Relaxed structures: P-4m2 AlGaAs2(100) [zincblende (110)] on I-42d MgSiAs2(101)

3 cells of AlGaAs2(100) on 2 of MgSiAs2(101), with [001] along [010]; the film is strained by +4.0% and +1.7% in the plane and −1.6% along its normal. The learned potential PET-MAD placed the film on the substrate, for up to three pairs of terminations. DFT then relaxed up to 6 Å on each side of the interface, with the rest of the substrate held and the rest of the film rigid, and the same atoms of each slab alone.

The interface (18 Al, 76 As, 18 Ga, 20 Mg and 20 Si atoms), relaxed in r2SCAN+rVV10:
152
Lattice="5.9008 0 0 0 12.1927 0 0 0 64" pbc="T T F"
As 1.973 11.892 7.494
Mg 0.703 9.879 8.334
Mg 0.472 1.369 8.768
As 1.628 3.747 9.076
As 4.248 9.484 9.267
Si 2.984 11.473 9.534
As 1.258 7.453 10.029
Si 0.31 5.349 10.104
As 4.251 1.155 10.294
Si 3 3.054 10.889
Si 5.794 9.175 11.012
As 4.375 4.934 11.404
As 1.496 10.916 11.371
Mg 2.864 6.967 12.108
Mg 0.037 0.71 12.254
As 1.713 2.647 12.845
As 4.6 8.711 12.942
Mg 0 4.532 13.518
Mg 2.95 10.628 13.518
As 4.426 0.419 14.35
As 1.475 6.516 14.35
Si 2.95 2.197 14.809
Si 0 8.294 14.809
As 4.213 4.079 15.455
As 1.262 10.175 15.455
Si 2.95 5.96 16.1
Si 0 12.056 16.1
As 1.475 1.641 16.559
As 4.426 7.738 16.559
Mg 0 3.625 17.391
Mg 2.95 9.722 17.391
As 1.688 5.507 18.037
As 4.638 11.603 18.037
Mg 2.95 1.291 18.682
Mg 0 7.388 18.682
As 4.426 3.275 19.514
As 1.475 9.372 19.514
Si 2.95 5.053 19.973
Si 0 11.15 19.973
As 1.262 0.838 20.618
As 4.213 6.934 20.618
Si 0 2.719 21.264
Si 2.95 8.815 21.264
As 1.475 4.497 21.723
As 4.426 10.594 21.723
Mg 2.95 0.385 22.555
Mg 0 6.481 22.555
As 4.638 2.266 23.2
As 1.688 8.362 23.2
Mg 2.95 4.147 23.846
Mg 0 10.243 23.846
As 1.475 0.035 24.677
As 4.426 6.131 24.677
Si 0 1.813 25.137
Si 2.95 7.909 25.137
As 1.262 3.694 25.782
As 4.213 9.79 25.782
Si 0 5.575 26.428
Si 2.95 11.671 26.428
As 4.426 1.257 26.887
As 1.475 7.353 26.887
Mg 2.95 3.241 27.718
Mg 0 9.337 27.718
As 1.612 11.367 28.26
As 4.665 5.038 28.433
Mg 2.93 6.9 28.942
Mg 5.788 0.861 29.296
As 4.224 9.02 29.592
As 1.508 2.85 30.098
Si 2.833 10.854 30.142
Si 5.894 4.634 30.444
As 1.197 6.607 30.836
Si 5.805 8.56 31.249
As 4.139 0.315 31.413
As 1.044 10.577 31.576
Si 2.854 2.254 31.979
As 4.437 4.114 32.37
Mg 2.957 6.29 32.718
Mg 3.204 10.446 33.006
As 4.537 8.279 33.134
As 1.633 2.052 34.292
Al 0.048 4.037 34.47
As 1.482 6.019 34.784
Al 0.164 8.079 34.94
As 1.648 10.065 34.994
Al 0.47 12.133 34.953
Ga 3.064 2.02 36.495
As 4.539 3.987 36.54
As 4.526 12.175 36.586
Ga 3.019 5.981 36.675
As 4.501 8.009 36.821
Ga 3.14 10.061 36.862
As 1.602 1.967 38.551
Al 0.099 3.97 38.589
Al 0.126 12.157 38.622
As 1.578 5.98 38.675
Al 0.157 8.024 38.696
As 1.559 10.109 38.729
Ga 3.078 1.955 40.618
As 4.537 3.983 40.617
Ga 3.078 6.019 40.618
As 4.537 8.047 40.617
Ga 3.078 10.084 40.618
As 4.537 12.112 40.617
As 1.575 1.973 42.583
Al 0.128 4.002 42.583
As 1.575 6.037 42.583
Al 0.128 8.066 42.583
As 1.575 10.101 42.583
Al 0.128 12.131 42.583
Ga 3.078 1.955 44.549
As 4.537 3.983 44.548
Ga 3.078 6.019 44.549
As 4.537 8.047 44.548
Ga 3.078 10.084 44.549
As 4.537 12.112 44.548
As 1.575 1.973 46.514
Al 0.128 4.002 46.514
As 1.575 6.037 46.514
Al 0.128 8.066 46.514
As 1.575 10.101 46.514
Al 0.128 12.131 46.514
Ga 3.078 1.955 48.48
As 4.537 3.983 48.479
Ga 3.078 6.019 48.48
As 4.537 8.047 48.479
Ga 3.078 10.084 48.48
As 4.537 12.112 48.479
As 1.575 1.973 50.445
Al 0.128 4.002 50.445
As 1.575 6.037 50.445
Al 0.128 8.066 50.445
As 1.575 10.101 50.445
Al 0.128 12.131 50.445
Ga 3.089 1.969 52.392
As 4.559 4.001 52.425
Ga 3.089 6.034 52.392
As 4.559 8.065 52.425
Ga 3.089 10.098 52.392
As 4.559 12.129 52.425
As 1.56 1.973 54.367
As 1.56 6.038 54.367
As 1.56 10.102 54.367
Al 0.118 4.006 54.458
Al 0.118 8.07 54.458
Al 0.118 12.134 54.458
Ga 3.493 1.976 55.852
Ga 3.493 6.04 55.852
Ga 3.493 10.105 55.852
As 4.667 4.01 56.525
As 4.667 8.074 56.525
As 4.667 12.138 56.525

The strained slab of P-4m2 AlGaAs2(100) [zincblende (110)] alone (18 Al, 36 As and 18 Ga atoms), relaxed in r2SCAN+rVV10:
72
Lattice="5.9008 0 0 0 12.1927 0 0 0 35.84" pbc="T T F"
As 1.722 1.95 6.922
As 1.722 6.014 6.922
As 1.722 10.078 6.922
Al 0.545 3.982 7.573
Al 0.545 8.046 7.572
Al 0.544 12.11 7.572
Ga 3.067 1.949 8.996
Ga 3.067 6.013 8.996
Ga 3.067 10.077 8.996
As 4.519 3.981 9.057
As 4.519 8.045 9.057
As 4.519 12.11 9.057
As 1.606 1.949 11.022
Al 0.14 3.981 11.043
As 1.606 6.013 11.022
Al 0.14 8.045 11.043
As 1.606 10.078 11.022
Al 0.14 12.11 11.043
Ga 3.083 1.947 13.002
As 4.543 3.975 13.002
Ga 3.083 6.012 13.002
As 4.543 8.039 13.002
Ga 3.083 10.076 13.002
As 4.543 12.104 13.002
As 1.58 1.965 14.968
Al 0.134 3.994 14.968
As 1.58 6.029 14.968
Al 0.134 8.059 14.968
As 1.58 10.093 14.968
Al 0.134 12.123 14.968
Ga 3.083 1.947 16.933
As 4.543 3.975 16.933
Ga 3.083 6.012 16.933
As 4.543 8.039 16.933
Ga 3.083 10.076 16.933
As 4.543 12.104 16.933
As 1.58 1.965 18.898
Al 0.134 3.994 18.899
As 1.58 6.029 18.898
Al 0.134 8.059 18.899
As 1.58 10.093 18.898
Al 0.134 12.123 18.899
Ga 3.083 1.947 20.864
As 4.543 3.975 20.864
Ga 3.083 6.012 20.864
As 4.543 8.039 20.864
Ga 3.083 10.076 20.864
As 4.543 12.104 20.864
As 1.58 1.965 22.829
Al 0.134 3.994 22.83
As 1.58 6.029 22.829
Al 0.134 8.059 22.83
As 1.58 10.093 22.829
Al 0.134 12.123 22.83
Ga 3.095 1.961 24.777
As 4.564 3.993 24.809
Ga 3.095 6.026 24.777
As 4.564 8.057 24.809
Ga 3.095 10.09 24.777
As 4.564 12.122 24.809
As 1.565 1.965 26.752
Al 0.123 3.998 26.843
As 1.565 6.03 26.752
Al 0.123 8.062 26.843
As 1.565 10.094 26.752
Al 0.123 12.126 26.843
Ga 3.499 1.968 28.237
Ga 3.499 6.032 28.237
Ga 3.499 10.097 28.237
As 4.673 4.002 28.91
As 4.673 8.066 28.91
As 4.673 12.13 28.91

The interface (18 Al, 76 As, 18 Ga, 20 Mg and 20 Si atoms), relaxed in r2SCAN+rVV10:
152
Lattice="5.9008 0 0 0 12.1927 0 0 0 64" pbc="T T F"
As 1.973 11.892 7.489
Mg 0.703 9.879 8.33
Mg 0.472 1.369 8.764
As 1.628 3.747 9.072
As 4.248 9.484 9.262
Si 2.984 11.473 9.53
As 1.258 7.453 10.025
Si 0.31 5.349 10.1
As 4.251 1.155 10.29
Si 3 3.054 10.885
Si 5.794 9.175 11.008
As 4.375 4.934 11.4
As 1.496 10.916 11.367
Mg 2.864 6.967 12.104
Mg 0.037 0.71 12.25
As 1.713 2.647 12.841
As 4.6 8.711 12.938
Mg 0 4.532 13.514
Mg 2.95 10.628 13.514
As 4.426 0.419 14.346
As 1.475 6.516 14.346
Si 2.95 2.197 14.805
Si 0 8.294 14.805
As 4.213 4.079 15.451
As 1.262 10.175 15.451
Si 2.95 5.96 16.096
Si 0 12.056 16.096
As 1.475 1.641 16.555
As 4.426 7.738 16.555
Mg 0 3.625 17.387
Mg 2.95 9.722 17.387
As 1.688 5.507 18.032
As 4.638 11.603 18.032
Mg 2.95 1.291 18.678
Mg 0 7.388 18.678
As 4.426 3.275 19.51
As 1.475 9.372 19.51
Si 2.95 5.053 19.969
Si 0 11.15 19.969
As 1.262 0.838 20.614
As 4.213 6.934 20.614
Si 0 2.719 21.26
Si 2.95 8.815 21.26
As 1.475 4.497 21.719
As 4.426 10.594 21.719
Mg 2.95 0.385 22.551
Mg 0 6.481 22.551
As 4.638 2.266 23.196
As 1.688 8.362 23.196
Mg 2.95 4.147 23.842
Mg 0 10.243 23.842
As 1.475 0.035 24.673
As 4.426 6.131 24.673
Si 0 1.813 25.133
Si 2.95 7.909 25.133
As 1.262 3.694 25.778
As 4.213 9.79 25.778
Si 0 5.575 26.424
Si 2.95 11.671 26.424
As 4.426 1.257 26.883
As 1.475 7.353 26.883
Mg 2.95 3.241 27.715
Mg 0 9.337 27.715
As 1.61 11.368 28.251
As 4.665 5.035 28.431
Mg 2.93 6.896 28.937
Mg 5.791 0.865 29.288
As 4.224 9.014 29.591
As 1.508 2.855 30.102
Si 2.834 10.852 30.128
Si 5.89 4.635 30.447
As 1.193 6.609 30.83
Si 5.813 8.565 31.243
As 4.139 0.313 31.401
As 1.058 10.572 31.569
Si 2.855 2.249 31.976
As 4.425 4.124 32.376
Mg 2.953 6.304 32.706
Mg 3.207 10.474 33.006
As 4.531 8.297 33.124
As 1.627 2.068 34.316
Ga 0.036 4.064 34.484
As 1.493 6.041 34.781
Ga 0.141 8.083 34.943
As 1.641 10.073 34.994
Ga 0.481 12.15 35.039
Al 3.054 2.045 36.491
As 4.507 0.01 36.629
As 4.522 4.016 36.559
Al 3.01 6.011 36.688
As 4.484 8.041 36.831
Al 3.124 10.1 36.87
As 1.603 1.998 38.558
Ga 0.087 3.995 38.601
As 1.567 6.007 38.686
Ga 0.139 8.044 38.706
As 1.541 10.129 38.743
Ga 0.126 12.187 38.655
Al 3.07 1.982 40.629
As 4.517 4.017 40.628
Al 3.07 6.046 40.629
As 4.517 8.081 40.628
Al 3.07 10.111 40.629
As 4.517 12.145 40.628
As 1.579 1.963 42.594
Ga 0.119 4 42.594
As 1.579 6.027 42.594
Ga 0.119 8.064 42.594
As 1.579 10.091 42.594
Ga 0.119 12.128 42.594
Al 3.07 1.982 44.56
As 4.517 4.017 44.559
Al 3.07 6.046 44.56
As 4.517 8.081 44.559
Al 3.07 10.111 44.56
As 4.517 12.145 44.559
As 1.579 1.963 46.525
Ga 0.119 4 46.525
As 1.579 6.027 46.525
Ga 0.119 8.064 46.525
As 1.579 10.091 46.525
Ga 0.119 12.128 46.525
Al 3.07 1.982 48.491
As 4.517 4.017 48.49
Al 3.07 6.046 48.491
As 4.517 8.081 48.49
Al 3.07 10.111 48.491
As 4.517 12.145 48.49
As 1.579 1.963 50.456
Ga 0.119 4 50.456
As 1.579 6.027 50.456
Ga 0.119 8.064 50.456
As 1.579 10.091 50.456
Ga 0.119 12.128 50.456
Al 3.081 1.965 52.412
As 4.537 3.997 52.428
Al 3.081 6.03 52.412
As 4.537 8.061 52.428
Al 3.081 10.094 52.412
As 4.537 12.126 52.428
As 1.561 1.969 54.388
As 1.561 6.034 54.388
As 1.561 10.098 54.388
Ga 0.105 4.002 54.452
Ga 0.105 8.066 54.452
Ga 0.105 12.13 54.452
Al 3.476 1.97 55.893
Al 3.476 6.034 55.893
Al 3.476 10.098 55.893
As 4.663 4.004 56.529
As 4.663 8.069 56.529
As 4.663 12.133 56.529

The strained slab of P-4m2 AlGaAs2(100) [zincblende (110)] alone (18 Al, 36 As and 18 Ga atoms), relaxed in r2SCAN+rVV10:
72
Lattice="5.9008 0 0 0 12.1927 0 0 0 35.84" pbc="T T F"
As 1.698 1.977 6.933
As 1.698 6.042 6.933
As 1.698 10.106 6.933
Ga 0.529 4.009 7.611
Ga 0.529 8.074 7.611
Ga 0.53 12.138 7.611
Al 3.054 1.977 8.998
Al 3.054 6.041 8.998
Al 3.054 10.105 8.998
As 4.495 4.009 9.082
As 4.495 8.073 9.082
As 4.495 12.137 9.082
As 1.594 1.976 11.027
As 1.594 6.04 11.027
As 1.594 10.104 11.027
Ga 0.129 4.008 11.059
Ga 0.129 8.072 11.059
Ga 0.129 12.136 11.059
Al 3.072 1.975 13.009
As 4.518 4.009 13.009
Al 3.072 6.039 13.009
As 4.518 8.073 13.009
Al 3.072 10.103 13.009
As 4.518 12.138 13.009
As 1.58 1.955 14.975
Ga 0.12 3.992 14.975
As 1.58 6.02 14.975
Ga 0.12 8.056 14.975
As 1.58 10.084 14.975
Ga 0.12 12.12 14.975
Al 3.072 1.975 16.94
As 4.518 4.009 16.94
Al 3.072 6.039 16.94
As 4.518 8.073 16.94
Al 3.072 10.103 16.94
As 4.518 12.138 16.94
As 1.58 1.955 18.906
Ga 0.12 3.992 18.906
As 1.58 6.02 18.906
Ga 0.12 8.056 18.906
As 1.58 10.084 18.906
Ga 0.12 12.12 18.906
Al 3.072 1.975 20.871
As 4.518 4.009 20.871
Al 3.072 6.039 20.871
As 4.518 8.073 20.871
Al 3.072 10.103 20.871
As 4.518 12.138 20.871
As 1.58 1.955 22.837
Ga 0.12 3.992 22.837
As 1.58 6.02 22.837
Ga 0.12 8.056 22.837
As 1.58 10.084 22.837
Ga 0.12 12.12 22.837
Al 3.082 1.958 24.793
As 4.539 3.99 24.809
Al 3.082 6.022 24.793
As 4.539 8.054 24.809
Al 3.082 10.086 24.793
As 4.539 12.118 24.809
As 1.562 1.962 26.768
Ga 0.106 3.994 26.832
As 1.562 6.026 26.768
Ga 0.106 8.059 26.832
As 1.562 10.09 26.768
Ga 0.106 12.123 26.832
Al 3.477 1.962 28.273
Al 3.477 6.026 28.273
Al 3.477 10.09 28.273
As 4.665 3.997 28.909
As 4.665 8.061 28.909
As 4.665 12.125 28.909

The interface (18 Al, 76 As, 18 Ga, 20 Mg and 20 Si atoms), relaxed in r2SCAN+rVV10:
152
Lattice="5.9008 0 0 0 12.1927 0 0 0 61.44" pbc="T T F"
As 3.879 5.137 6.542
Mg 3.267 7.622 7.36
As 4.473 9.982 7.539
Mg 0.896 1.239 7.629
As 1.822 3.892 7.667
Si 2.836 11.668 8.131
Si 5.691 5.374 8.191
As 1.031 7.398 8.675
As 4.349 1.261 8.853
Si 5.776 9.337 9.438
Si 3.106 3.167 9.582
As 1.506 10.967 10.013
As 4.457 4.982 10.137
Mg 2.785 6.966 10.748
Mg 0.028 0.725 10.893
As 1.72 2.644 11.441
As 4.617 8.751 11.45
Mg 0 4.532 12.133
Mg 2.95 10.628 12.133
As 4.426 0.419 12.964
As 1.475 6.516 12.964
Si 2.95 2.197 13.424
Si 0 8.294 13.424
As 4.213 4.079 14.069
As 1.262 10.175 14.069
Si 2.95 5.96 14.715
Si 0 12.056 14.715
As 1.475 1.641 15.174
As 4.426 7.738 15.174
Mg 0 3.625 16.006
Mg 2.95 9.722 16.006
As 1.688 5.507 16.651
As 4.638 11.603 16.651
Mg 2.95 1.291 17.297
Mg 0 7.388 17.297
As 4.426 3.275 18.128
As 1.475 9.372 18.128
Si 2.95 5.053 18.588
Si 0 11.15 18.588
As 1.262 0.838 19.233
As 4.213 6.934 19.233
Si 0 2.719 19.878
Si 2.95 8.815 19.878
As 1.475 4.497 20.338
As 4.426 10.594 20.338
Mg 2.95 0.385 21.169
Mg 0 6.481 21.169
As 4.638 2.266 21.815
As 1.688 8.362 21.815
Mg 2.95 4.147 22.46
Mg 0 10.243 22.46
As 1.475 0.035 23.292
As 4.426 6.131 23.292
Si 0 1.813 23.751
Si 2.95 7.909 23.751
As 1.262 3.694 24.397
As 4.213 9.79 24.397
Si 0 5.575 25.042
Si 2.95 11.671 25.042
As 4.426 1.257 25.501
As 1.475 7.353 25.501
Mg 2.95 3.241 26.333
Mg 0 9.337 26.333
As 4.559 5.187 26.941
As 1.71 11.161 27.027
Mg 0.064 0.923 27.535
Mg 2.974 7.134 27.689
As 1.418 3.017 28.318
As 4.594 9.024 28.634
Si 5.869 4.809 28.845
Si 3.028 10.72 28.975
As 4.193 0.507 29.377
As 1.177 6.69 29.562
Si 2.984 2.418 29.965
As 4.437 4.159 30.591
Si 5.792 8.411 30.612
As 1.544 10.267 30.874
Mg 0.195 0.301 31.162
Mg 2.042 5.074 31.299
As 1.54 2.461 31.769
Al 4.504 8.162 32.899
As 2.927 10.145 33.012
Al 4.446 4.139 33.244
Al 4.499 12.151 33.161
As 3.095 6.188 33.29
As 3.149 2.038 33.51
As 0.007 8.192 35.007
As 0.148 4.149 35.111
Ga 1.46 10.184 35.078
As 0.049 0.032 35.2
Ga 1.554 6.225 35.171
Ga 1.494 2.07 35.299
As 3.003 10.2 37.048
Al 4.465 0.025 37.136
Al 4.484 4.144 37.08
As 3.023 6.173 37.137
Al 4.481 8.192 37.063
As 3.061 2.087 37.176
As 0.066 0.053 39.078
Ga 1.525 2.09 39.078
As 0.066 4.118 39.078
Ga 1.525 6.154 39.078
As 0.066 8.182 39.078
Ga 1.525 10.218 39.078
Al 4.474 0.073 41.043
As 3.028 2.107 41.043
Al 4.474 4.137 41.043
As 3.028 6.171 41.043
Al 4.474 8.201 41.043
As 3.028 10.236 41.043
As 0.066 0.053 43.009
Ga 1.525 2.09 43.009
As 0.066 4.118 43.009
Ga 1.525 6.154 43.009
As 0.066 8.182 43.009
Ga 1.525 10.218 43.009
Al 4.474 0.073 44.974
As 3.028 2.107 44.974
Al 4.474 4.137 44.974
As 3.028 6.171 44.974
Al 4.474 8.201 44.974
As 3.028 10.236 44.974
As 0.066 0.053 46.94
Ga 1.525 2.09 46.94
As 0.066 4.118 46.94
Ga 1.525 6.154 46.94
As 0.066 8.182 46.94
Ga 1.525 10.218 46.94
Al 4.474 0.073 48.905
As 3.028 2.107 48.905
Al 4.474 4.137 48.905
As 3.028 6.171 48.905
Al 4.474 8.201 48.905
As 3.028 10.236 48.905
As 0.044 0.071 50.885
Ga 1.514 2.104 50.852
As 0.044 4.136 50.885
Ga 1.514 6.168 50.852
As 0.044 8.2 50.885
Ga 1.514 10.232 50.852
As 3.043 2.108 52.827
As 3.043 6.172 52.827
As 3.043 10.236 52.827
Al 4.485 0.076 52.918
Al 4.485 4.14 52.918
Al 4.485 8.204 52.918
Ga 1.11 2.111 54.312
Ga 1.11 6.175 54.312
Ga 1.11 10.239 54.312
As 5.837 0.08 54.985
As 5.837 4.144 54.985
As 5.837 8.209 54.985
